Relaxed surfaces of GdNbO4 (C2/c)

Miller indices refer to the conventional cell with roughly a = 7.2 Å, b = 11.1 Å, c = 5.1 Å, beta = 131.5°. A slab's termination, or an adsorbate's site, needn't be the most stable one. Unless it was free, the lattice is the bulk crystal's, which may come from another functional.

A (010) slab (4 Gd, 4 Nb and 16 O atoms), relaxed in r2SCAN:
24
Lattice="5.1266 0 0 -0.378 5.3461 0 0 0 25.5892" pbc="T T F"
O 4.851 1.083 7.709
O 2.461 4.263 7.709
Gd 1.093 2.673 8.658
Nb 3.845 0 8.772
O 2.606 1.264 9.588
O 4.706 4.082 9.588
O 0.114 1.334 10.413
O 2.071 4.013 10.413
Nb 1.282 0 11.17
Gd 3.656 2.673 11.453
O 2.489 0.837 12.302
O -0.303 4.51 12.302
O -0.114 1.836 13.287
O 2.3 3.51 13.287
Gd 3.845 0 14.136
Nb 1.093 2.673 14.419
O 2.26 1.339 15.176
O -0.075 4.007 15.176
O 4.895 1.409 16.001
O 2.417 3.937 16.001
Nb 3.656 2.673 16.817
Gd 1.282 0 16.931
O 2.65 1.59 17.88
O 4.662 3.756 17.88
